Relaxed surfaces of Ta5O8 (P4/m)

Miller indices refer to the conventional cell with roughly a = 6.5 Å, c = 4.1 Å. A slab's termination, or an adsorbate's site, needn't be the most stable one. Unless it was free, the lattice is the bulk crystal's, which may come from another functional.

A (100) slab (16 O and 10 Ta atoms), relaxed in r2SCAN+rVV10:
26
Lattice="4.0278 0 0 0 6.5858 0 0 0 26.7629" pbc="T T F"
O 2.014 1.065 7.541
O 0 5.782 8.143
Ta 2.014 5.806 8.258
O 2.014 3.941 8.866
Ta 2.014 1.996 9.157
O 0 1.97 9.299
Ta 0 6.578 10.075
O 0 4.653 10.885
Ta 2.014 4.69 10.892
O 2.014 2.633 11.241
O 0 0.827 12.021
Ta 2.014 0.879 12.049
O 2.014 5.419 12.722
O 2.014 1.167 14.041
Ta 2.014 5.707 14.714
O 0 5.759 14.742
O 2.014 3.953 15.521
O 0 1.933 15.878
Ta 2.014 1.896 15.871
Ta 0 0.007 16.688
O 0 4.616 17.464
Ta 2.014 4.59 17.606
O 2.014 2.644 17.897
Ta 2.014 0.78 18.505
O 0 0.804 18.62
O 2.014 5.521 19.222

A (102) slab (48 O and 30 Ta atoms), relaxed in r2SCAN+rVV10:
78
Lattice="6.5858 0 0 0 13.7736 0 0 0 26.0724" pbc="T T F"
O 5.892 9.573 6.931
O 0.704 2.88 7.472
O 2.81 8.898 7.682
Ta 0.054 1.155 7.85
Ta 0.964 9.61 7.896
O 4.784 1.737 7.976
Ta 4.828 8.57 8.204
O 1.758 0.415 8.411
O 3.967 6.721 8.436
O 1.115 5.463 8.722
Ta 1.934 7.282 8.712
O 5.908 13.298 8.812
O 5.308 4.232 9.147
Ta 5.84 6.217 9.112
Ta 0.744 3.477 9.361
O 2.615 2.91 9.644
O 0.917 10.478 9.626
Ta 4.53 2.529 9.685
O 4.684 9.353 9.982
Ta 1.95 0.903 10.254
Ta 0.062 8.672 10.306
O 3.921 0.572 10.43
O 2.027 7.84 10.534
Ta 5.69 13.506 10.647
O 5.845 6.795 10.903
O 1.168 12.989 10.898
O 0.695 4.188 11.284
O 5.394 11.729 11.368
Ta 0.873 11.077 11.641
O 4.59 3.064 11.666
O 2.696 10.368 11.847
Ta 6.53 2.308 11.887
Ta 4.733 9.956 12.01
O 1.887 1.584 12.175
Ta 1.981 8.488 12.509
O 5.753 0.479 12.555
O 3.97 8.085 12.62
O 1.227 6.722 12.892
Ta 5.825 7.455 12.862
Ta 0.761 4.732 13.21
O 5.359 5.465 13.18
O 2.615 4.102 13.453
O 0.833 11.708 13.517
Ta 4.605 3.699 13.564
O 4.699 10.603 13.897
Ta 1.853 2.231 14.062
O 3.889 1.819 14.226
Ta 0.056 9.879 14.185
Ta 5.712 1.11 14.432
O 1.996 9.123 14.406
O 1.192 0.458 14.704
O 5.891 7.999 14.788
O 0.741 5.392 15.169
O 5.417 12.972 15.174
Ta 0.896 12.455 15.426
O 4.558 4.347 15.538
O 2.664 11.615 15.642
Ta 6.523 3.515 15.766
Ta 4.635 11.284 15.818
O 1.902 2.834 16.09
O 5.668 1.709 16.447
O 3.97 9.277 16.428
Ta 2.055 9.658 16.387
Ta 5.842 8.71 16.712
O 1.278 7.955 16.926
Ta 0.746 5.97 16.961
O 0.678 12.662 17.26
Ta 4.652 4.905 17.361
O 5.471 6.724 17.35
O 2.619 5.466 17.637
O 4.828 11.772 17.662
Ta 1.758 3.617 17.869
O 1.801 10.45 18.096
Ta 5.622 2.577 18.176
Ta 6.531 11.032 18.222
O 3.775 3.289 18.39
O 5.882 9.307 18.6
O 0.694 2.614 19.142

A (112) slab (48 O and 30 Ta atoms), relaxed in r2SCAN+rVV10:
78
Lattice="9.3137 0 0 0 10.1473 0 0 0 26.2989" pbc="T T F"
O 0.961 4.221 7.053
O 7.278 2.684 7.504
O 3.99 8.963 7.81
Ta 8.587 4.013 7.983
O 6.593 8.035 8.127
Ta 4.867 7.27 8.25
Ta 1.756 3.101 8.434
O 2.666 1.329 8.688
O 3.033 6.765 8.91
Ta 7.497 1.572 9.054
O 5.749 0.513 9.191
O 5.449 5.738 9.282
O 8.38 9.88 9.441
Ta 3.905 10.024 9.376
Ta 0.813 0.732 9.509
O 8.459 4.992 9.642
O 1.976 9.165 9.803
Ta 6.668 8.839 9.937
O 1.915 3.976 10.123
Ta 9.244 3.208 10.5
Ta 2.552 7.461 10.58
O 7.345 2.414 10.788
O 7.341 7.252 10.795
Ta 5.453 6.304 11.133
O 0.962 6.542 11.185
O 3.821 0.669 11.279
O 0.836 1.445 11.262
O 3.602 5.818 11.444
Ta 8.495 5.717 11.617
O 6.586 9.794 11.746
O 6.533 4.911 11.949
Ta 1.875 4.757 12.04
Ta 4.634 9.029 12.035
O 2.715 8.3 12.445
O 2.702 3.066 12.631
Ta 7.433 3.284 12.712
O 5.666 2.221 12.937
O 5.465 7.296 12.9
Ta 3.855 1.448 13.137
Ta 0.802 2.272 13.161
O 8.304 1.498 13.362
O 8.506 6.571 13.399
Ta 6.537 0.435 13.587
O 1.955 0.653 13.668
O 1.941 5.567 13.854
Ta 0.023 4.837 14.264
Ta 2.782 9.11 14.259
O 7.438 8.956 14.35
O 7.385 4.073 14.553
Ta 5.476 8.15 14.682
O 1.055 8.049 14.855
O 3.821 2.274 15.037
O 0.836 3.051 15.02
O 3.695 7.325 15.114
Ta 8.517 7.563 15.166
O 6.625 1.305 15.511
O 6.63 6.614 15.504
Ta 2.105 6.405 15.719
Ta 4.727 0.511 15.799
O 2.742 9.89 16.176
Ta 7.302 5.028 16.361
O 2.681 4.701 16.496
O 5.512 8.874 16.657
Ta 3.844 2.987 16.79
Ta 0.752 3.843 16.923
O 5.59 3.987 16.858
O 8.522 8.129 17.017
O 8.221 3.207 17.108
Ta 6.473 2.147 17.245
O 1.624 7.102 17.389
O 1.991 2.39 17.611
Ta 2.9 0.618 17.865
Ta 9.104 6.597 18.049
O 7.378 5.831 18.172
Ta 5.384 9.853 18.315
O 0.667 4.904 18.489
O 6.692 1.035 18.795
O 3.695 9.646 19.246

A (121) slab (40 O and 25 Ta atoms), relaxed in r2SCAN+rVV10 with the first 25 atoms held:
65
Lattice="7.7198 0 0 -3.5168 9.5184 0 0 0 26.6514" pbc="T T F"
Ta 1.495 5.025 11.267
O 1.441 1.421 11.663
O -0.215 6.041 11.718
Ta -1.761 7.235 11.839
O 4.227 8.481 12.069
O 5.869 3.69 12.205
Ta 4.203 4.962 12.351
O 2.536 6.233 12.497
O 4.179 1.442 12.633
Ta 2.447 2.688 12.863
O 0.901 3.883 12.984
O -0.755 8.502 13.039
Ta -0.809 4.899 13.435
Ta 3.596 7.506 13.645
O 3.542 3.902 14.041
O 1.886 8.522 14.096
Ta 3.857 0.198 14.216
O 2.126 1.444 14.447
O 0.251 6.171 14.582
Ta -1.415 7.442 14.728
O -3.082 8.714 14.875
O -1.439 3.923 15.01
Ta 4.549 5.169 15.241
O 4.864 1.465 15.416
O 3.003 6.363 15.361
O -1.64 9.42 7.151
O 6.957 1.91 7.426
O 3.648 6.074 7.653
Ta 0.11 0.261 7.798
O 0.741 8.142 8.016
Ta 2.539 7.41 8.238
O 2.671 3.539 8.339
Ta -0.603 9.304 8.765
Ta -0.792 2.584 9.24
O 5.287 3.626 9.292
O 3.625 8.5 9.331
Ta 3.683 4.847 9.423
O 3.772 1.236 9.652
O 2.093 6.265 9.766
Ta 2.085 2.561 9.855
O 0.39 3.858 9.998
O -1.357 8.419 10.226
Ta 0.384 0.288 10.505
O 4.836 6.043 10.632
O 6.441 1.413 10.753
Ta 4.67 2.523 11.088
Ta 1.245 7.423 15.712
Ta 1.589 0.366 15.979
O -0.185 1.594 16.328
O -2.023 6.355 16.472
Ta 5.819 2.704 16.589
O 4.157 4.061 16.946
O 2.397 8.594 16.928
Ta 4.23 0.382 17.261
O 0.797 6.174 17.264
O 2.434 1.601 17.403
Ta 7.145 0.249 17.63
Ta -0.89 7.535 17.696
O -0.805 3.668 17.936
O -2.448 8.781 17.902
Ta 3.03 3.193 18.155
Ta 0.359 4.925 18.57
O 0.174 8.815 18.733
O -0.809 6.16 19.302
O 1.905 4.107 19.425

A (101) slab (24 O and 15 Ta atoms), relaxed in r2SCAN+rVV10 with the first 15 atoms held:
39
Lattice="6.5858 0 0 0 7.7198 0 0 0 25.2709" pbc="T T F"
O 1.203 0.901 10.949
O 4.632 4.864 10.886
Ta 0 4.203 11.29
O 5.382 7.505 11.631
O 1.953 3.542 11.694
Ta 0.826 6.911 11.994
O 5.811 2.536 12.309
O 2.639 6.28 12.38
Ta 4.643 5.958 12.577
Ta 1.943 4.549 13.439
O 3.947 4.227 13.636
O 0.774 0.251 13.707
Ta 5.76 3.596 14.022
O 4.632 6.965 14.322
O 1.203 3.003 14.385
O 4.971 2.61 7.48
Ta 6.45 1.519 7.919
O 5.828 5.035 7.978
O 1.748 1.518 8.171
Ta 0.936 4.889 8.736
O 2.768 4.175 8.811
O 5.799 0.22 8.99
Ta 4.741 3.735 9.082
Ta 1.887 2.473 9.914
O 3.885 2.118 10.155
O 0.872 5.904 10.307
Ta 5.77 1.507 10.63
Ta 0.03 6.302 14.756
O 5.333 1.879 14.922
O 2.031 5.607 15.241
Ta 0.767 1.217 15.41
O 5.758 4.599 15.839
Ta 4.76 0.321 15.994
O 2.677 0.845 16.158
Ta 1.915 6.766 16.739
O 6.281 1.113 17.047
Ta 5.742 5.832 17.282
O 3.934 6.638 17.361
O 0.785 6.243 18.222

A (101) slab (24 O and 15 Ta atoms), relaxed in r2SCAN+rVV10 with the first 17 atoms held:
39
Lattice="6.5858 0 0 0 7.7198 0 0 0 25.8861" pbc="T T F"
O 0.774 5.869 10.886
Ta 5.76 1.495 11.201
O 4.632 4.864 11.501
O 1.203 0.901 11.564
Ta 0 4.203 11.905
O 5.382 7.505 12.247
O 1.953 3.542 12.309
Ta 0.826 6.911 12.61
O 5.811 2.536 12.925
O 2.639 6.28 12.995
Ta 4.643 5.958 13.192
Ta 1.943 4.549 14.054
O 0.774 0.251 14.322
O 3.947 4.227 14.251
Ta 5.76 3.596 14.637
O 4.632 6.965 14.937
O 1.203 3.003 15
O 0.813 3.851 7.444
Ta 0.095 2.257 8.143
O 4.835 2.854 8.143
O 1.801 1.638 8.878
O 5.518 5.411 8.894
Ta 0.763 4.757 9.212
O 5.974 0.904 9.452
Ta 4.546 4.012 9.643
O 2.645 4.278 9.578
Ta 1.997 2.431 10.597
O 3.967 2.207 10.805
Ta 0.021 6.25 15.37
O 1.985 5.666 15.855
Ta 0.77 1.196 15.952
O 5.471 2.003 15.995
O 5.731 4.68 16.467
Ta 4.684 0.266 16.555
O 2.663 0.926 16.733
Ta 1.82 6.875 17.382
Ta 5.686 5.972 17.92
O 3.838 6.697 17.984
O 0.763 6.214 18.863

A (201) slab (40 O and 25 Ta atoms), relaxed in r2SCAN+rVV10 with the first 33 atoms held:
65
Lattice="6.5858 0 0 0 10.405 0 0 0 29.9272" pbc="T T F"
Ta 5.76 6.566 11.741
O 2.639 1.271 11.855
Ta 4.643 1.032 12.147
O 1.953 8.865 12.111
O 1.203 6.126 12.28
O 0.774 3.305 12.549
O 5.811 8.118 13.024
O 5.382 5.297 13.293
Ta 1.943 10.391 13.426
O 4.632 2.558 13.462
O 3.947 10.152 13.718
Ta 0.826 4.857 13.831
Ta 0 2.068 14.061
Ta 5.76 9.684 14.291
O 2.639 4.389 14.404
O 1.953 1.578 14.661
Ta 4.643 4.15 14.696
O 1.203 9.244 14.829
O 0.774 6.423 15.098
O 5.811 0.832 15.573
O 5.382 8.416 15.842
Ta 1.943 3.104 15.975
O 4.632 5.677 16.011
O 3.947 2.866 16.267
Ta 0.826 7.975 16.381
Ta 0 5.186 16.61
Ta 5.76 2.398 16.84
O 2.639 7.507 16.953
O 1.953 4.696 17.21
Ta 4.643 7.269 17.245
O 1.203 1.957 17.379
O 0.774 9.541 17.647
O 5.811 3.95 18.123
O 0.845 7.545 7.406
O 5.546 9.514 8.252
O 4.857 6.844 8.395
Ta 0.114 6.282 8.592
Ta 0.787 8.977 8.79
O 2.674 8.657 9.28
Ta 4.572 8.44 9.425
O 1.816 5.935 9.503
O 0.827 0.173 10.007
O 5.993 5.444 10.28
O 5.547 2.052 10.851
Ta 2.021 7.24 10.869
O 4.667 9.819 10.919
O 3.981 7.106 11.124
Ta 0.808 1.689 11.344
Ta 0.025 9.317 11.484
Ta 1.931 6.199 18.549
O 4.591 8.866 18.507
O 5.439 1.345 18.625
Ta 0.744 0.586 18.87
O 3.89 5.988 18.851
Ta 6.569 8.309 19.189
Ta 5.759 5.584 19.288
O 2.622 0.59 19.71
Ta 4.641 10.321 19.731
O 1.949 7.896 19.844
O 1.018 5.21 19.884
O 5.673 7.154 20.729
Ta 1.808 9.519 20.899
O 3.813 9.562 21.511
Ta 5.664 8.851 21.676
O 0.743 9.374 22.502

A (201) slab (56 O and 35 Ta atoms), relaxed in r2SCAN+rVV10 with the first 33 atoms held:
91
Lattice="6.5858 0 0 0 10.405 0 0 0 35.0259" pbc="T T F"
Ta 5.76 9.684 14.291
O 2.639 4.389 14.404
O 1.953 1.578 14.661
Ta 4.643 4.15 14.696
O 1.203 9.244 14.829
O 0.774 6.423 15.098
O 5.811 0.832 15.573
O 5.382 8.416 15.842
Ta 1.943 3.104 15.975
O 4.632 5.677 16.011
O 3.947 2.866 16.267
Ta 0.826 7.975 16.381
Ta 0 5.186 16.61
Ta 5.76 2.398 16.84
O 2.639 7.507 16.953
O 1.953 4.696 17.21
Ta 4.643 7.269 17.245
O 1.203 1.957 17.379
O 0.774 9.541 17.647
O 5.811 3.95 18.123
O 5.382 1.129 18.392
Ta 1.943 6.223 18.525
O 4.632 8.795 18.56
O 3.947 5.984 18.817
Ta 0.826 0.689 18.93
Ta 0 8.305 19.16
Ta 5.76 5.516 19.389
O 2.639 0.221 19.503
O 1.953 7.815 19.759
Ta 4.643 10.387 19.795
O 1.203 5.076 19.928
O 0.774 2.255 20.197
O 5.811 7.068 20.672
O 0.823 7.542 7.403
O 5.538 9.53 8.225
O 4.85 6.86 8.4
Ta 0.112 6.29 8.603
Ta 0.776 8.993 8.778
O 2.659 8.658 9.267
Ta 4.56 8.463 9.397
O 1.798 5.921 9.507
O 0.829 0.192 9.992
O 5.953 5.424 10.286
O 5.53 2.102 10.813
Ta 2.003 7.24 10.872
O 4.671 9.843 10.9
O 3.98 7.133 11.094
Ta 0.788 1.675 11.362
Ta 0.03 9.324 11.458
O 2.655 1.293 11.841
Ta 5.705 6.502 11.767
Ta 4.595 1.095 12.075
O 1.95 8.851 12.106
O 1.19 6.145 12.254
O 0.781 3.304 12.548
O 5.791 8.154 12.975
O 5.349 5.334 13.27
O 4.629 2.573 13.445
Ta 1.918 10.401 13.414
O 3.978 10.185 13.669
Ta 0.825 4.846 13.854
Ta 0.011 2.09 14.063
O 5.367 4.249 20.928
O 4.616 1.526 21.086
Ta 1.943 9.352 21.07
Ta 0.807 3.789 21.441
O 3.927 9.094 21.379
Ta 6.566 1.025 21.728
Ta 5.777 8.71 21.893
O 2.605 3.343 22.067
O 1.937 0.551 22.328
Ta 4.628 3.072 22.316
O 1.187 8.242 22.518
O 0.763 5.395 22.71
O 5.774 10.256 23.229
O 4.57 4.714 23.549
Ta 1.92 2.044 23.663
O 5.42 7.625 23.683
Ta 0.705 6.839 23.946
O 3.875 1.852 23.954
Ta 6.542 4.172 24.249
Ta 5.748 1.474 24.393
Ta 4.591 6.192 24.736
O 2.589 6.869 24.766
O 1.93 3.756 24.925
O 1.004 1.079 25.003
O 5.662 3.06 25.83
Ta 1.827 5.383 25.963
O 3.816 5.485 26.563
Ta 5.678 4.799 26.702
O 0.773 5.266 27.559

A (130) slab (40 O and 25 Ta atoms), relaxed in r2SCAN+rVV10:
65
Lattice="4.0278 0 0 0 20.826 0 0 0 27.4756" pbc="T T F"
O 0 11.934 7.531
Ta 2.014 11.808 7.567
O 2.014 13.816 7.568
O 2.014 9.971 7.978
Ta 2.014 14.438 9.316
O 0 14.361 9.39
O 0 18.423 9.401
O 2.014 20.378 9.415
Ta 2.014 18.398 9.536
O 2.014 16.417 9.574
Ta 0 12.24 9.661
Ta 2.014 10.335 9.926
O 0 10.199 9.973
Ta 2.014 0.095 11.197
O 0 20.807 11.29
O 2.014 14.535 11.507
Ta 0 18.647 11.474
O 2.014 2.056 11.623
O 0 4.043 11.638
Ta 2.014 4.037 11.704
O 0 12.579 11.724
Ta 2.014 12.602 11.739
O 0 16.573 11.714
Ta 2.014 16.58 11.732
O 2.014 5.988 11.787
O 2.014 10.458 11.92
O 2.014 0.038 13.36
O 0 18.924 13.55
Ta 2.014 6.316 13.649
Ta 2.014 18.923 13.581
Ta 0 4.165 13.738
O 0 6.285 13.707
O 2.014 16.805 13.692
O 0 2.045 13.768
Ta 2.014 2.014 13.827
O 2.014 12.352 13.784
O 0 10.232 13.926
Ta 2.014 10.234 13.894
O 2.014 8.293 14.116
O 2.014 18.699 15.556
O 2.014 2.342 15.689
Ta 2.014 12.576 15.744
Ta 2.014 16.554 15.737
O 0 4.288 15.838
Ta 2.014 4.293 15.772
O 0 12.583 15.761
O 0 16.577 15.752
O 2.014 6.274 15.852
Ta 0 10.51 16.002
O 2.014 14.622 15.969
O 0 8.35 16.185
Ta 2.014 8.236 16.278
Ta 2.014 18.821 17.55
O 0 18.958 17.502
Ta 0 16.916 17.814
Ta 2.014 10.759 17.94
O 2.014 12.739 17.901
O 2.014 8.778 18.06
O 0 10.733 18.075
O 0 14.795 18.085
Ta 2.014 14.718 18.16
O 2.014 19.185 19.498
O 2.014 15.34 19.908
O 0 17.223 19.944
Ta 2.014 17.348 19.909

A (001) slab (24 O and 15 Ta atoms), relaxed in r2SCAN+rVV10 with the first 13 atoms held:
39
Lattice="6.5858 0 0 0 6.5858 0 0 0 24.9694" pbc="T T F"
Ta 0 0 11.478
O 4.632 0.774 11.478
O 0.774 1.953 11.478
O 5.811 4.632 11.478
O 1.953 5.811 11.478
Ta 4.643 0.826 13.492
O 2.639 1.203 13.492
Ta 0.826 1.943 13.492
O 5.382 2.639 13.492
O 1.203 3.947 13.492
Ta 5.76 4.643 13.492
O 3.947 5.382 13.492
Ta 1.943 5.76 13.492
Ta 0 0 7.233
O 4.8 0.692 7.55
O 0.692 1.786 7.55
O 5.893 4.8 7.55
O 1.786 5.893 7.55
Ta 4.595 0.831 9.438
Ta 0.831 1.99 9.438
Ta 5.754 4.595 9.438
Ta 1.99 5.754 9.438
O 2.647 1.228 9.497
O 5.358 2.647 9.497
O 1.228 3.939 9.497
O 3.939 5.358 9.497
Ta 0 0 15.555
O 4.605 0.812 15.583
O 0.812 1.981 15.583
O 5.774 4.605 15.583
O 1.981 5.774 15.583
Ta 4.722 0.753 17.485
Ta 0.753 1.864 17.485
Ta 5.833 4.722 17.485
Ta 1.864 5.833 17.485
O 2.597 1.118 17.956
O 5.468 2.597 17.956
O 1.118 3.988 17.956
O 3.988 5.468 17.956

A (120) slab (32 O and 20 Ta atoms), relaxed in r2SCAN+rVV10:
52
Lattice="4.0278 0 0 0 14.7262 0 0 0 28.2485" pbc="T T F"
Ta 2.014 11.531 7.577
O 0 11.659 7.566
O 2.014 9.653 7.694
O 2.014 13.511 7.904
O 0 9.554 9.697
Ta 2.014 9.698 9.675
Ta 0 11.619 9.721
Ta 2.014 13.836 9.73
O 0 13.752 9.794
O 2.014 1.023 10.299
O 0 3.034 10.461
Ta 2.014 2.98 10.583
O 2.014 4.953 10.82
O 2.014 9.5 11.662
O 0 11.617 11.81
Ta 2.014 11.638 11.834
O 2.014 13.577 11.909
O 0 0.822 12.429
Ta 2.014 0.834 12.455
Ta 0 2.905 12.548
O 0 5.06 12.742
Ta 2.014 5.161 12.673
O 2.014 7.019 13.439
O 0 8.962 13.609
Ta 2.014 8.976 13.588
O 2.014 11.072 13.814
O 2.014 0.708 14.434
O 0 2.819 14.639
Ta 2.014 2.805 14.66
O 2.014 4.762 14.81
O 0 6.721 15.507
Ta 2.014 6.62 15.576
Ta 0 8.876 15.7
Ta 2.014 10.947 15.794
O 0 10.959 15.82
O 2.014 12.93 16.339
Ta 2.014 0.143 16.414
O 0 0.164 16.439
O 2.014 2.281 16.587
O 2.014 6.828 17.428
Ta 2.014 8.801 17.666
O 0 8.747 17.787
O 2.014 10.758 17.949
Ta 0 0.162 18.528
Ta 2.014 12.671 18.518
O 0 12.755 18.455
Ta 2.014 2.083 18.573
O 0 2.227 18.551
O 2.014 12.996 20.345
O 2.014 2.128 20.555
O 0 0.122 20.682
Ta 2.014 0.25 20.672

A (210) slab (32 O and 20 Ta atoms), relaxed in r2SCAN+rVV10:
52
Lattice="4.0278 0 0 0 14.7262 0 0 0 29.5321" pbc="T T F"
O 2.014 11.609 7.41
Ta 2.014 13.111 8.54
O 0 13.226 8.626
O 0 10.24 8.905
Ta 2.014 10.388 8.971
O 2.014 14.357 10.114
Ta 0 11.803 10.273
O 2.014 8.918 10.377
O 2.014 5.662 10.542
Ta 2.014 7.272 11.457
O 0 7.271 11.652
O 0 13.382 11.711
Ta 2.014 13.46 11.74
Ta 2.014 10.484 11.833
O 0 4.271 11.907
O 0 10.458 11.853
Ta 2.014 4.309 12.03
O 2.014 8.736 13.051
Ta 0 5.864 13.247
O 2.014 11.87 13.271
O 2.014 2.934 13.432
O 2.014 14.523 13.431
O 0 7.527 14.571
Ta 2.014 7.627 14.623
O 0 1.321 14.659
Ta 2.014 1.32 14.712
Ta 2.014 4.57 14.82
O 0 4.57 14.873
Ta 2.014 12.99 14.909
O 0 13.089 14.961
O 2.014 2.957 16.101
O 2.014 6.094 16.101
Ta 0 0.027 16.285
O 2.014 8.747 16.261
O 2.014 11.881 16.481
Ta 2.014 1.582 17.502
O 0 1.619 17.625
Ta 2.014 10.133 17.699
O 0 10.159 17.679
O 0 7.235 17.821
Ta 2.014 7.156 17.792
O 0 13.345 17.88
Ta 2.014 13.345 18.075
O 2.014 0.229 18.99
O 2.014 11.698 19.155
Ta 0 8.813 19.259
O 2.014 6.26 19.418
Ta 2.014 10.229 20.562
O 0 10.376 20.627
O 0 7.391 20.906
Ta 2.014 7.506 20.992
O 2.014 9.008 22.122
